Relaxed structures from a DFT study of the aqueous cleavage of the Ge-O bond of Ge(OH)3-OGe(OH)3 (a cluster model of GeO2) by acid hydrolysis with H3O⁺; 3 further explicit waters

They can include metastable forms and fragments. Learned potentials proposed many of the starting structures.

The reactants' complex (2 Ge, 15 H and 11 O atoms, charge +1, singlet), relaxed in B3LYP-D4 in a continuum of water:
28
pbc="F F F"
O 2.744 -1.147 -2.231
Ge 1.773 -0.293 -1.028
O 2.69 0.88 -0.044
O 1.09 -1.6 -0.05
O 0.573 0.718 -1.836
Ge -1.139 1.107 -1.585
O -1.554 2.499 -2.59
O -1.45 1.396 0.15
O -2.215 -0.158 -2.168
O -1.498 -2.313 -0.573
O -2.033 -0.781 1.427
O 0.327 -0.698 2.442
O 0.742 1.863 1.651
H 3.085 -0.564 -2.93
H 3.439 0.477 0.426
H 0.905 -1.324 0.883
H -1.116 3.317 -2.3
H -0.639 1.671 0.662
H -2.044 -1.011 -1.702
H -1.709 -3.257 -0.635
H 0.887 2.689 2.136
H -0.515 -2.234 -0.5
H -1.932 -1.482 0.689
H -1.936 0.11 0.938
H 0.611 -1.003 3.317
H 0.532 0.269 2.382
H -1.166 -0.835 1.963
H 1.548 1.704 1.108

The products' complex (2 Ge, 15 H and 11 O atoms, charge +1, singlet), relaxed in B3LYP-D4 in a continuum of water:
28
pbc="F F F"
O 1.043 -0.868 2.159
Ge -0.202 -1.898 1.385
O -1.834 -1.208 1.522
O -0.266 -3.51 2.107
O 0.122 -1.852 -0.345
Ge -1.808 1.169 -1.337
O -3.395 1.648 -1.961
O -1.628 -0.483 -1.912
O -1.67 1.297 0.437
O 1.942 1.744 -0.802
O -0.53 2.291 -1.882
O 2.538 -0.946 -1.112
O 0.752 1.636 1.382
H 1.127 -1.016 3.117
H -2.243 -1.329 2.395
H 0.605 -3.94 2.146
H -3.589 2.589 -1.818
H -0.981 -0.997 -1.362
H -1.887 0.436 0.879
H 2.195 0.811 -0.997
H 1.326 1.7 0.485
H 1.045 -1.565 -0.587
H 1.145 1.928 -1.354
H -0.597 2.51 -2.827
H 3.279 -1.208 -0.54
H 2.786 -1.25 -2
H 0.933 0.723 1.765
H -0.207 1.59 1.059

An intermediate (2 Ge, 15 H and 11 O atoms, charge +1, singlet), relaxed in B3LYP-D4 in a continuum of water:
28
pbc="F F F"
O -3.13 -0.269 -1.404
Ge -1.37 -0.308 -1.228
O -0.964 -1.839 -0.419
O -0.51 -0.266 -2.789
O -0.768 1.098 -0.367
Ge 0.238 1.36 1.084
O 1.378 0.058 1.643
O 0.553 3.065 1.507
O -1.115 0.984 2.279
O -1.847 -1.637 2.06
O 1.851 1.728 -0.245
O 2.126 -0.27 -2.059
O 1.615 -1.84 -0.081
H -3.455 0.566 -1.78
H 0.618 -1.987 -0.232
H -0.856 -0.905 -3.435
H 1.016 -0.362 2.441
H -0.105 3.374 2.151
H -0.871 1.194 3.194
H -1.337 -1.851 0.519
H -1.647 -0.676 2.207
H -2.81 -1.715 2.138
H 1.998 1.025 -0.934
H 1.723 2.556 -0.736
H 1.273 -0.277 -2.557
H 2.846 -0.346 -2.703
H 1.623 -1.128 0.656
H 1.927 -1.333 -0.909

An intermediate (2 Ge, 15 H and 11 O atoms, charge +1, singlet), relaxed in B3LYP-D4 in a continuum of water:
28
pbc="F F F"
O 0.428 2.244 -2.501
Ge -0.141 1.701 -0.926
O 0.156 3.022 0.179
O -1.85 1.209 -0.87
O 0.822 0.252 -0.378
Ge 0.459 -1.598 -0.865
O -0.508 -0.95 -2.219
O -0.337 -2.07 0.638
O 2.17 -2.014 -1.093
O -1.831 0.005 1.692
O 2.033 0.561 1.784
O 0.139 -3.564 -1.466
O -0.134 1.915 2.651
H 0.263 1.59 -3.202
H 0.03 2.742 1.124
H -1.965 0.422 -1.438
H -0.933 -1.631 -2.764
H -0.829 -1.32 1.056
H 2.731 -1.224 -1.026
H 0.495 -3.812 -2.337
H -2.093 0.432 0.847
H -0.835 1.24 2.469
H 1.372 0.388 0.52
H 2.813 1.13 1.688
H -0.787 -3.864 -1.447
H -2.657 -0.263 2.124
H 1.365 1.099 2.281
H -0.374 2.357 3.48

An intermediate (2 Ge, 15 H and 11 O atoms, charge +1, singlet), relaxed in B3LYP-D4 in a continuum of water:
28
pbc="F F F"
O -0.404 -2.703 -0.686
Ge 0.637 -1.315 -1.06
O 1.833 -1.462 0.259
O 1.265 -1.482 -2.698
O -0.342 0.18 -0.873
Ge 0.628 2.03 -0.571
O 1.639 3.526 -0.347
O 0.133 1.763 1.163
O 1.956 1.017 -1.241
O -2.663 -0.008 0.225
O -1.573 -2.013 1.768
O 0.443 -0.499 2.306
O -0.622 2.739 -1.633
H -1.078 -2.873 -1.365
H 2.553 -0.82 0.126
H 1.752 -0.679 -2.955
H 1.103 4.299 -0.108
H 0.266 0.427 1.882
H 2.814 1.471 -1.246
H -3.35 -0.321 -0.384
H -2.525 -0.741 0.865
H 0.464 2.486 1.723
H -1.876 -2.686 2.397
H -1.228 -2.488 0.977
H 1.103 -0.923 1.679
H -0.4 -1.071 2.196
H -1.274 0.076 -0.459
H -1.253 2.069 -1.941
